Relaxed surfaces of WB2 (P-6m2)

Miller indices refer to the conventional cell with roughly a = 3.0 Å, c = 10.8 Å. A slab's termination, or an adsorbate's site, needn't be the most stable one. Unless it was free, the lattice is the bulk crystal's, which may come from another functional.

A (10-11) slab (24 B and 12 W atoms), relaxed in r2SCAN with the first 18 atoms held:
36
Lattice="2.9823 0 0 1.4912 11.1419 0 0 0 24.5132" pbc="T T F"
W 1.491 1.234 6.375
B 1.491 10.69 6.477
B 2.982 10.103 6.811
B 1.491 3.428 6.889
B 2.982 2.69 7.233
B 1.491 6.596 7.584
W 2.982 4.868 7.861
W 1.491 8.815 7.953
B 2.982 7.087 8.276
W 2.982 0.736 8.644
B 2.982 2.932 9.15
B 2.982 10.144 9.098
B 1.491 2.118 9.841
B 2.982 6.014 9.884
B 1.491 9.944 9.936
W 1.491 4.274 10.355
W 2.982 8.186 10.402
B 1.491 6.43 10.868
W 1.491 0.152 11.179
B 1.491 9.526 11.63
B 1.491 2.319 11.668
B 2.982 1.492 12.292
B 1.491 5.434 12.4
B 2.982 9.307 12.499
W 2.982 3.688 12.833
W 1.491 7.602 12.903
B 2.982 5.903 13.355
W 1.491 10.647 13.664
B 2.982 1.67 14.337
B 2.982 9.078 14.383
B 1.491 0.929 14.597
W 1.491 3.158 15.088
B 2.982 4.82 15.1
B 1.491 8.717 15.084
W 2.982 7.026 15.312
B 1.491 5.392 15.676

A (10-11) slab (24 B and 12 W atoms), relaxed in r2SCAN with the first 18 atoms held:
36
Lattice="2.9823 0 0 1.4912 11.1419 0 0 0 24.5132" pbc="T T F"
B 1.491 5.397 6.326
W 2.982 7.031 6.703
W 1.491 3.152 6.898
B 2.982 4.816 6.881
B 1.491 8.726 6.942
B 1.491 0.922 7.403
B 2.982 1.671 7.68
B 2.982 9.075 7.657
W 1.491 10.649 8.358
B 2.982 5.901 8.659
W 2.982 3.675 9.146
W 1.491 7.587 9.099
B 1.491 5.415 9.616
B 2.982 9.346 9.565
B 2.982 1.519 9.66
B 1.491 2.334 10.351
B 1.491 9.545 10.402
W 1.491 0.162 10.868
B 1.491 6.45 11.142
W 1.491 4.273 11.639
W 2.982 8.193 11.61
B 2.982 6.03 12.111
B 1.491 9.939 12.132
B 1.491 2.102 12.181
B 2.982 2.927 12.821
B 2.982 10.181 12.962
W 2.982 0.748 13.381
B 2.982 7.091 13.734
W 2.982 4.869 14.13
W 1.491 8.817 14.082
B 1.491 6.593 14.418
B 2.982 2.703 14.784
B 1.491 3.44 15.106
B 2.982 10.116 15.217
W 1.491 1.247 15.647
B 1.491 10.703 15.558

A (10-11) slab with H2O added as an adsorbate (72 B, 2 H, 1 O and 36 W atoms), relaxed in r2SCAN with the first 54 atoms held:
111
Lattice="8.9469 0 0 1.4912 11.1419 0 0 0 24.5132" pbc="T T F"
B 1.491 5.397 6.326
B 4.473 5.397 6.326
B 7.456 5.397 6.326
W 2.982 7.031 6.703
W 5.965 7.031 6.703
W 8.947 7.031 6.703
W 1.491 3.152 6.898
W 4.473 3.152 6.898
W 7.456 3.152 6.898
B 2.982 4.816 6.881
B 5.965 4.816 6.881
B 8.947 4.816 6.881
B 1.491 8.726 6.942
B 4.473 8.726 6.942
B 7.456 8.726 6.942
B 1.491 0.922 7.403
B 4.473 0.922 7.403
B 7.456 0.922 7.403
B 2.982 1.671 7.68
B 5.965 1.671 7.68
B 8.947 1.671 7.68
B 2.982 9.075 7.657
B 5.965 9.075 7.657
B 8.947 9.075 7.657
W 1.491 10.649 8.358
W 4.473 10.649 8.358
W 7.456 10.649 8.358
B 2.982 5.901 8.659
B 5.965 5.901 8.659
B 8.947 5.901 8.659
W 2.982 3.675 9.146
W 5.965 3.675 9.146
W 8.947 3.675 9.146
W 1.491 7.587 9.099
W 4.473 7.587 9.099
W 7.456 7.587 9.099
B 1.491 5.415 9.616
B 4.473 5.415 9.616
B 7.456 5.415 9.616
B 2.982 9.346 9.565
B 5.965 9.346 9.565
B 8.947 9.346 9.565
B 2.982 1.519 9.66
B 5.965 1.519 9.66
B 8.947 1.519 9.66
B 1.491 2.334 10.351
B 4.473 2.334 10.351
B 7.456 2.334 10.351
B 1.491 9.545 10.402
B 4.473 9.545 10.402
B 7.456 9.545 10.402
W 1.491 0.162 10.868
W 4.473 0.162 10.868
W 7.456 0.162 10.868
B 1.491 6.45 11.141
B 4.474 6.45 11.144
B 7.455 6.451 11.143
W 1.492 4.274 11.633
W 4.473 4.274 11.643
W 7.457 4.274 11.644
W 2.983 8.191 11.605
W 5.964 8.195 11.615
W 8.948 8.197 11.616
B 2.983 6.027 12.105
B 5.966 6.029 12.115
B 8.946 6.029 12.107
B 1.486 9.938 12.124
B 4.477 9.94 12.123
B 7.455 9.945 12.134
B 1.491 2.095 12.172
B 4.48 2.103 12.184
B 7.448 2.102 12.183
B 2.984 2.918 12.823
B 5.965 2.935 12.837
B 8.946 2.914 12.821
B 2.982 10.165 12.96
B 5.966 10.188 12.964
B 8.943 10.189 12.962
W 2.979 0.739 13.385
W 8.946 0.737 13.384
W 5.964 0.752 13.389
B 2.98 7.101 13.738
B 5.969 7.089 13.733
B 8.943 7.09 13.734
W 2.993 4.873 14.121
W 5.963 4.87 14.139
W 8.932 4.867 14.121
W 1.47 8.814 14.07
W 4.489 8.815 14.069
W 7.456 8.822 14.089
B 1.488 6.589 14.426
B 4.475 6.602 14.418
B 7.454 6.594 14.42
B 3.004 2.683 14.741
B 8.923 2.679 14.735
B 5.964 2.716 14.805
B 1.49 3.423 14.89
B 2.981 10.33 14.883
B 4.465 3.444 15.175
B 7.466 3.443 15.178
B 5.957 10.114 15.232
B 8.953 10.088 15.271
B 1.495 10.735 15.52
B 4.465 10.74 15.522
B 7.457 10.695 15.569
W 1.49 1.279 15.718
W 4.486 1.261 15.665
W 7.445 1.256 15.663
O 1.474 2.524 17.582
H 0.694 3.101 17.586
H 2.257 3.095 17.603

A (10-11) slab with H2O added as an adsorbate (72 B, 2 H, 1 O and 36 W atoms), relaxed in r2SCAN with the first 54 atoms held:
111
Lattice="8.9469 0 0 1.4912 11.1419 0 0 0 24.5132" pbc="T T F"
W 1.491 1.234 6.375
W 4.473 1.234 6.375
W 7.456 1.234 6.375
B 1.491 10.69 6.477
B 4.473 10.69 6.477
B 7.456 10.69 6.477
B 2.982 10.103 6.811
B 5.965 10.103 6.811
B 8.947 10.103 6.811
B 1.491 3.428 6.889
B 4.473 3.428 6.889
B 7.456 3.428 6.889
B 2.982 2.69 7.233
B 5.965 2.69 7.233
B 8.947 2.69 7.233
B 1.491 6.596 7.584
B 4.473 6.596 7.584
B 7.456 6.596 7.584
W 2.982 4.868 7.861
W 5.965 4.868 7.861
W 8.947 4.868 7.861
W 1.491 8.815 7.953
W 4.473 8.815 7.953
W 7.456 8.815 7.953
B 2.982 7.087 8.276
B 5.965 7.087 8.276
B 8.947 7.087 8.276
W 2.982 0.736 8.644
W 5.965 0.736 8.644
W 8.947 0.736 8.644
B 2.982 2.932 9.15
B 5.965 2.932 9.15
B 8.947 2.932 9.15
B 2.982 10.144 9.098
B 5.965 10.144 9.098
B 8.947 10.144 9.098
B 1.491 2.118 9.841
B 4.473 2.118 9.841
B 7.456 2.118 9.841
B 2.982 6.014 9.884
B 5.965 6.014 9.884
B 8.947 6.014 9.884
B 1.491 9.944 9.936
B 4.473 9.944 9.936
B 7.456 9.944 9.936
W 1.491 4.274 10.355
W 4.473 4.274 10.355
W 7.456 4.274 10.355
W 2.982 8.186 10.402
W 5.965 8.186 10.402
W 8.947 8.186 10.402
B 1.491 6.43 10.868
B 4.473 6.43 10.868
B 7.456 6.43 10.868
W 1.492 0.153 11.18
W 4.474 0.153 11.178
W 7.457 0.153 11.179
B 1.492 9.528 11.629
B 4.474 9.528 11.629
B 7.456 9.527 11.629
B 1.491 2.318 11.674
B 4.473 2.319 11.667
B 7.456 2.319 11.667
B 2.983 1.494 12.294
B 5.965 1.494 12.291
B 8.946 1.493 12.294
B 1.491 5.433 12.4
B 4.474 5.437 12.396
B 7.456 5.437 12.397
B 2.982 9.31 12.499
B 5.965 9.309 12.498
B 8.947 9.31 12.498
W 2.98 3.689 12.838
W 5.964 3.694 12.823
W 8.948 3.688 12.838
W 1.491 7.604 12.896
W 4.472 7.604 12.899
W 7.457 7.603 12.899
B 2.982 5.902 13.356
B 5.964 5.906 13.356
B 8.947 5.901 13.356
W 1.492 10.649 13.662
W 4.474 10.649 13.662
W 7.456 10.647 13.663
B 2.98 1.676 14.342
B 5.965 1.671 14.323
B 8.951 1.675 14.346
B 2.983 9.078 14.382
B 5.965 9.074 14.375
B 8.947 9.075 14.376
B 1.492 0.928 14.603
B 4.474 0.93 14.594
B 7.456 0.93 14.594
W 1.492 3.147 15.132
W 4.486 3.162 15.082
W 7.446 3.16 15.084
B 2.983 4.82 15.074
B 5.966 4.828 15.086
B 8.948 4.819 15.074
B 1.491 8.717 15.085
B 4.474 8.717 15.083
B 7.455 8.715 15.081
W 2.982 7.026 15.311
W 5.965 7.026 15.315
W 8.947 7.025 15.31
B 1.492 5.406 15.652
B 4.472 5.386 15.688
B 7.458 5.386 15.688
O 1.513 2.842 17.45
H 0.737 3.302 17.794
H 2.272 3.344 17.773

A (10-11) slab with NH3 added as an adsorbate (72 B, 3 H, 1 N and 36 W atoms), relaxed in r2SCAN with the first 54 atoms held:
112
Lattice="8.9469 0 0 1.4912 11.1419 0 0 0 24.5132" pbc="T T F"
B 1.491 5.397 6.326
B 4.473 5.397 6.326
B 7.456 5.397 6.326
W 2.982 7.031 6.703
W 5.965 7.031 6.703
W 8.947 7.031 6.703
W 1.491 3.152 6.898
W 4.473 3.152 6.898
W 7.456 3.152 6.898
B 2.982 4.816 6.881
B 5.965 4.816 6.881
B 8.947 4.816 6.881
B 1.491 8.726 6.942
B 4.473 8.726 6.942
B 7.456 8.726 6.942
B 1.491 0.922 7.403
B 4.473 0.922 7.403
B 7.456 0.922 7.403
B 2.982 1.671 7.68
B 5.965 1.671 7.68
B 8.947 1.671 7.68
B 2.982 9.075 7.657
B 5.965 9.075 7.657
B 8.947 9.075 7.657
W 1.491 10.649 8.358
W 4.473 10.649 8.358
W 7.456 10.649 8.358
B 2.982 5.901 8.659
B 5.965 5.901 8.659
B 8.947 5.901 8.659
W 2.982 3.675 9.146
W 5.965 3.675 9.146
W 8.947 3.675 9.146
W 1.491 7.587 9.099
W 4.473 7.587 9.099
W 7.456 7.587 9.099
B 1.491 5.415 9.616
B 4.473 5.415 9.616
B 7.456 5.415 9.616
B 2.982 9.346 9.565
B 5.965 9.346 9.565
B 8.947 9.346 9.565
B 2.982 1.519 9.66
B 5.965 1.519 9.66
B 8.947 1.519 9.66
B 1.491 2.334 10.351
B 4.473 2.334 10.351
B 7.456 2.334 10.351
B 1.491 9.545 10.402
B 4.473 9.545 10.402
B 7.456 9.545 10.402
W 1.491 0.162 10.868
W 4.473 0.162 10.868
W 7.456 0.162 10.868
B 1.491 6.449 11.142
B 4.473 6.45 11.144
B 7.455 6.45 11.144
W 1.491 4.273 11.634
W 4.474 4.273 11.641
W 7.456 4.273 11.642
W 2.982 8.191 11.606
W 5.964 8.195 11.616
W 8.947 8.197 11.617
B 2.982 6.026 12.107
B 5.966 6.029 12.115
B 8.947 6.029 12.109
B 1.487 9.937 12.124
B 4.477 9.938 12.124
B 7.455 9.942 12.134
B 1.492 2.095 12.177
B 4.479 2.103 12.181
B 7.449 2.102 12.181
B 2.985 2.919 12.825
B 5.965 2.933 12.832
B 8.945 2.916 12.823
B 2.982 10.167 12.961
B 5.966 10.187 12.963
B 8.944 10.188 12.961
W 2.984 0.741 13.382
W 8.941 0.739 13.38
W 5.964 0.751 13.379
B 2.98 7.1 13.746
B 5.969 7.089 13.737
B 8.943 7.088 13.739
W 2.987 4.87 14.121
W 5.964 4.868 14.138
W 8.938 4.865 14.122
W 1.473 8.813 14.069
W 4.486 8.813 14.068
W 7.456 8.82 14.088
B 1.488 6.587 14.423
B 4.475 6.599 14.42
B 7.455 6.591 14.421
B 2.999 2.686 14.748
B 8.928 2.683 14.742
B 5.964 2.709 14.786
B 2.981 10.343 14.881
B 1.49 3.431 14.965
B 4.47 3.44 15.163
B 7.461 3.439 15.167
B 5.953 10.112 15.232
B 8.956 10.085 15.27
B 1.495 10.735 15.531
B 4.465 10.739 15.535
B 7.456 10.689 15.567
W 1.489 1.289 15.723
W 4.493 1.257 15.656
W 7.437 1.251 15.655
N 1.467 2.409 17.691
H 0.649 3.012 17.73
H 2.297 2.992 17.767
H 1.441 1.798 18.499

A (10-11) slab with NH3 added as an adsorbate (72 B, 3 H, 1 N and 36 W atoms), relaxed in r2SCAN with the first 54 atoms held:
112
Lattice="8.9469 0 0 1.4912 11.1419 0 0 0 24.5132" pbc="T T F"
W 1.491 1.234 6.375
W 4.473 1.234 6.375
W 7.456 1.234 6.375
B 1.491 10.69 6.477
B 4.473 10.69 6.477
B 7.456 10.69 6.477
B 2.982 10.103 6.811
B 5.965 10.103 6.811
B 8.947 10.103 6.811
B 1.491 3.428 6.889
B 4.473 3.428 6.889
B 7.456 3.428 6.889
B 2.982 2.69 7.233
B 5.965 2.69 7.233
B 8.947 2.69 7.233
B 1.491 6.596 7.584
B 4.473 6.596 7.584
B 7.456 6.596 7.584
W 2.982 4.868 7.861
W 5.965 4.868 7.861
W 8.947 4.868 7.861
W 1.491 8.815 7.953
W 4.473 8.815 7.953
W 7.456 8.815 7.953
B 2.982 7.087 8.276
B 5.965 7.087 8.276
B 8.947 7.087 8.276
W 2.982 0.736 8.644
W 5.965 0.736 8.644
W 8.947 0.736 8.644
B 2.982 2.932 9.15
B 5.965 2.932 9.15
B 8.947 2.932 9.15
B 2.982 10.144 9.098
B 5.965 10.144 9.098
B 8.947 10.144 9.098
B 1.491 2.118 9.841
B 4.473 2.118 9.841
B 7.456 2.118 9.841
B 2.982 6.014 9.884
B 5.965 6.014 9.884
B 8.947 6.014 9.884
B 1.491 9.944 9.936
B 4.473 9.944 9.936
B 7.456 9.944 9.936
W 1.491 4.274 10.355
W 4.473 4.274 10.355
W 7.456 4.274 10.355
W 2.982 8.186 10.402
W 5.965 8.186 10.402
W 8.947 8.186 10.402
B 1.491 6.43 10.868
B 4.473 6.43 10.868
B 7.456 6.43 10.868
W 1.492 0.153 11.179
W 4.474 0.153 11.179
W 7.457 0.153 11.18
B 1.492 9.529 11.63
B 4.474 9.528 11.631
B 7.456 9.528 11.63
B 1.491 2.32 11.673
B 4.474 2.319 11.664
B 7.455 2.318 11.664
B 2.984 1.496 12.295
B 5.965 1.493 12.292
B 8.946 1.496 12.295
B 1.491 5.433 12.406
B 4.473 5.437 12.397
B 7.457 5.437 12.397
B 2.982 9.311 12.5
B 5.965 9.31 12.499
B 8.947 9.311 12.498
W 2.983 3.689 12.833
W 5.964 3.693 12.816
W 8.945 3.689 12.833
W 1.492 7.602 12.898
W 4.472 7.603 12.899
W 7.456 7.603 12.898
B 2.982 5.902 13.357
B 5.964 5.903 13.354
B 8.947 5.901 13.357
W 7.456 10.649 13.668
W 1.491 10.65 13.664
W 4.474 10.651 13.664
B 2.984 1.683 14.322
B 5.965 1.675 14.311
B 8.947 1.683 14.326
B 2.982 9.075 14.378
B 5.965 9.071 14.371
B 8.946 9.07 14.371
B 1.492 0.934 14.573
B 4.474 0.934 14.611
B 7.456 0.934 14.61
W 4.487 3.159 15.077
W 7.444 3.158 15.079
B 2.979 4.813 15.094
B 5.965 4.83 15.078
B 8.952 4.813 15.094
B 1.49 8.716 15.084
B 4.474 8.717 15.083
B 7.456 8.714 15.082
W 1.493 3.143 15.151
W 2.982 7.024 15.31
W 5.964 7.026 15.315
W 8.948 7.022 15.31
B 1.492 5.389 15.688
B 4.474 5.392 15.677
B 7.456 5.392 15.677
N 1.519 2.415 17.334
H 2.33 1.83 17.504
H 0.696 1.864 17.548
H 1.554 3.191 17.985

A (10-11) slab with NH3 added as an adsorbate (72 B, 3 H, 1 N and 36 W atoms), relaxed in r2SCAN with the first 54 atoms held:
112
Lattice="8.9469 0 0 1.4912 11.1419 0 0 0 24.5132" pbc="T T F"
W 1.491 1.234 6.375
W 4.473 1.234 6.375
W 7.456 1.234 6.375
B 1.491 10.69 6.477
B 4.473 10.69 6.477
B 7.456 10.69 6.477
B 2.982 10.103 6.811
B 5.965 10.103 6.811
B 8.947 10.103 6.811
B 1.491 3.428 6.889
B 4.473 3.428 6.889
B 7.456 3.428 6.889
B 2.982 2.69 7.233
B 5.965 2.69 7.233
B 8.947 2.69 7.233
B 1.491 6.596 7.584
B 4.473 6.596 7.584
B 7.456 6.596 7.584
W 2.982 4.868 7.861
W 5.965 4.868 7.861
W 8.947 4.868 7.861
W 1.491 8.815 7.953
W 4.473 8.815 7.953
W 7.456 8.815 7.953
B 2.982 7.087 8.276
B 5.965 7.087 8.276
B 8.947 7.087 8.276
W 2.982 0.736 8.644
W 5.965 0.736 8.644
W 8.947 0.736 8.644
B 2.982 2.932 9.15
B 5.965 2.932 9.15
B 8.947 2.932 9.15
B 2.982 10.144 9.098
B 5.965 10.144 9.098
B 8.947 10.144 9.098
B 1.491 2.118 9.841
B 4.473 2.118 9.841
B 7.456 2.118 9.841
B 2.982 6.014 9.884
B 5.965 6.014 9.884
B 8.947 6.014 9.884
B 1.491 9.944 9.936
B 4.473 9.944 9.936
B 7.456 9.944 9.936
W 1.491 4.274 10.355
W 4.473 4.274 10.355
W 7.456 4.274 10.355
W 2.982 8.186 10.402
W 5.965 8.186 10.402
W 8.947 8.186 10.402
B 1.491 6.43 10.868
B 4.473 6.43 10.868
B 7.456 6.43 10.868
W 1.492 0.156 11.184
W 4.478 0.155 11.18
W 7.452 0.155 11.18
B 1.489 9.526 11.624
B 4.476 9.526 11.623
B 7.456 9.529 11.628
B 1.491 2.32 11.662
B 4.471 2.316 11.673
B 7.458 2.316 11.673
B 2.977 1.488 12.326
B 5.965 1.493 12.294
B 8.953 1.488 12.326
B 1.491 5.439 12.393
B 4.477 5.435 12.404
B 7.452 5.433 12.403
B 2.983 9.314 12.488
B 5.968 9.308 12.494
B 8.943 9.307 12.496
W 2.976 3.686 12.837
W 5.964 3.687 12.85
W 8.952 3.686 12.835
W 1.492 7.606 12.903
W 4.473 7.608 12.901
W 7.454 7.605 12.898
B 2.984 5.908 13.353
B 5.964 5.91 13.355
B 8.945 5.906 13.354
W 1.48 10.643 13.644
W 4.486 10.643 13.645
W 7.455 10.652 13.666
B 2.958 1.66 14.293
B 8.972 1.66 14.291
B 2.983 9.072 14.345
B 5.965 1.663 14.365
B 5.965 9.069 14.361
B 8.946 9.075 14.366
B 4.462 0.933 14.621
B 7.468 0.934 14.621
B 1.491 0.863 14.881
W 1.492 3.198 15.047
W 4.476 3.149 15.109
W 7.455 3.147 15.109
B 2.989 4.831 15.101
B 5.965 4.813 15.128
B 8.941 4.832 15.089
B 1.494 8.73 15.078
B 4.472 8.73 15.08
B 7.454 8.721 15.079
W 2.986 7.032 15.313
W 5.965 7.022 15.313
W 8.942 7.03 15.314
B 1.49 5.398 15.679
B 4.474 5.393 15.687
B 7.457 5.393 15.685
N 1.493 0.392 16.435
H 2.994 10.513 16.498
H 0.656 0.727 16.914
H 2.32 0.746 16.916

A (10-11) slab (72 B and 36 W atoms), relaxed in r2SCAN with the first 54 atoms held:
108
Lattice="8.9469 0 0 1.4912 11.1419 0 0 0 24.5132" pbc="T T F"
B 1.491 5.397 6.326
B 4.473 5.397 6.326
B 7.456 5.397 6.326
W 2.982 7.031 6.703
W 5.965 7.031 6.703
W 8.947 7.031 6.703
W 1.491 3.152 6.898
W 4.473 3.152 6.898
W 7.456 3.152 6.898
B 2.982 4.816 6.881
B 5.965 4.816 6.881
B 8.947 4.816 6.881
B 1.491 8.726 6.942
B 4.473 8.726 6.942
B 7.456 8.726 6.942
B 1.491 0.922 7.403
B 4.473 0.922 7.403
B 7.456 0.922 7.403
B 2.982 1.671 7.68
B 5.965 1.671 7.68
B 8.947 1.671 7.68
B 2.982 9.075 7.657
B 5.965 9.075 7.657
B 8.947 9.075 7.657
W 1.491 10.649 8.358
W 4.473 10.649 8.358
W 7.456 10.649 8.358
B 2.982 5.901 8.659
B 5.965 5.901 8.659
B 8.947 5.901 8.659
W 2.982 3.675 9.146
W 5.965 3.675 9.146
W 8.947 3.675 9.146
W 1.491 7.587 9.099
W 4.473 7.587 9.099
W 7.456 7.587 9.099
B 1.491 5.415 9.616
B 4.473 5.415 9.616
B 7.456 5.415 9.616
B 2.982 9.346 9.565
B 5.965 9.346 9.565
B 8.947 9.346 9.565
B 2.982 1.519 9.66
B 5.965 1.519 9.66
B 8.947 1.519 9.66
B 1.491 2.334 10.351
B 4.473 2.334 10.351
B 7.456 2.334 10.351
B 1.491 9.545 10.402
B 4.473 9.545 10.402
B 7.456 9.545 10.402
W 1.491 0.162 10.868
W 4.473 0.162 10.868
W 7.456 0.162 10.868
B 1.491 6.449 11.142
B 4.473 6.45 11.143
B 7.455 6.45 11.143
W 1.492 4.272 11.639
W 4.474 4.273 11.639
W 7.456 4.273 11.64
W 2.982 8.191 11.607
W 5.964 8.194 11.612
W 8.948 8.194 11.613
B 2.983 6.028 12.11
B 5.966 6.03 12.112
B 8.946 6.029 12.111
B 1.488 9.939 12.129
B 4.475 9.939 12.129
B 7.455 9.938 12.133
B 1.491 2.102 12.182
B 4.473 2.102 12.181
B 7.455 2.101 12.181
B 2.985 2.928 12.822
B 5.965 2.926 12.82
B 8.945 2.925 12.821
B 2.982 10.173 12.967
B 5.966 10.184 12.96
B 8.944 10.184 12.96
W 2.982 0.747 13.383
W 5.964 0.747 13.379
W 8.944 0.746 13.382
B 2.982 7.097 13.738
B 5.969 7.088 13.736
B 8.942 7.088 13.735
W 2.981 4.871 14.131
W 5.965 4.866 14.129
W 8.944 4.867 14.13
W 1.476 8.813 14.075
W 4.486 8.813 14.074
W 7.455 8.82 14.089
B 1.488 6.593 14.415
B 4.475 6.593 14.415
B 7.455 6.588 14.423
B 2.982 2.706 14.792
B 5.964 2.697 14.777
B 8.946 2.704 14.79
B 2.981 10.257 14.992
B 1.49 3.444 15.114
B 4.476 3.438 15.1
B 7.453 3.437 15.1
B 5.957 10.075 15.281
B 8.953 10.071 15.288
W 4.476 1.237 15.648
W 7.454 1.235 15.647
B 1.491 10.707 15.553
B 4.473 10.707 15.554
B 7.455 10.688 15.556
W 1.491 1.271 15.656
